Relaxed surfaces of Ni2InSb (P-6m2)

Miller indices refer to the conventional cell with roughly a = 4.0 Å, c = 5.1 Å. A slab's termination, or an adsorbate's site, needn't be the most stable one. Unless it was free, the lattice is the bulk crystal's, which may come from another functional.

A (11-22) slab with CO added as an adsorbate (1 C, 5 In, 10 Ni, 1 O and 5 Sb atoms), relaxed in RPBE with the first 11 atoms held:
22
Lattice="6.5521 0 0 0 6.9717 0 0 0 22.2346" pbc="T T F"
Sb 2.01 2.247 6.383
In 4.929 1.37 6.83
Ni 6.435 3.356 7.507
Ni 2.901 6.916 7.481
Ni 0.691 0.996 8.091
In 4.077 4.503 8.152
Sb 0.863 5.52 8.338
Ni 1.911 3.258 8.971
Ni 5.14 6.759 9.086
In 2.843 0.964 9.867
Sb 6.119 2.361 9.867
Ni 0.508 6.732 10.632
Ni 3.865 3.249 10.811
In 1.644 4.49 11.441
Sb 4.834 5.537 11.388
Ni 4.934 1.037 11.679
Ni 2.732 6.872 12.223
Ni 5.74 3.419 12.599
In 0.613 1.162 12.939
Sb 3.45 2.256 13.299
C 6.293 4.14 14.107
O 0.034 4.629 15.12

A (11-22) slab (5 In, 10 Ni and 5 Sb atoms), relaxed in RPBE with the first 11 atoms held:
20
Lattice="6.5521 0 0 0 6.9717 0 0 0 22.2346" pbc="T T F"
Sb 2.01 2.247 6.383
In 4.929 1.37 6.83
Ni 6.435 3.356 7.507
Ni 2.901 6.916 7.481
Ni 0.691 0.996 8.091
In 4.077 4.503 8.152
Sb 0.863 5.52 8.338
Ni 1.911 3.258 8.971
Ni 5.14 6.759 9.086
In 2.843 0.964 9.867
Sb 6.119 2.361 9.867
Ni 0.548 6.754 10.648
Ni 3.775 3.254 10.765
Sb 4.823 5.516 11.388
Ni 4.998 0.99 11.644
In 1.609 4.502 11.583
Ni 5.804 3.358 12.233
Ni 2.783 6.909 12.245
In 0.757 1.367 12.897
Sb 3.672 2.25 13.338
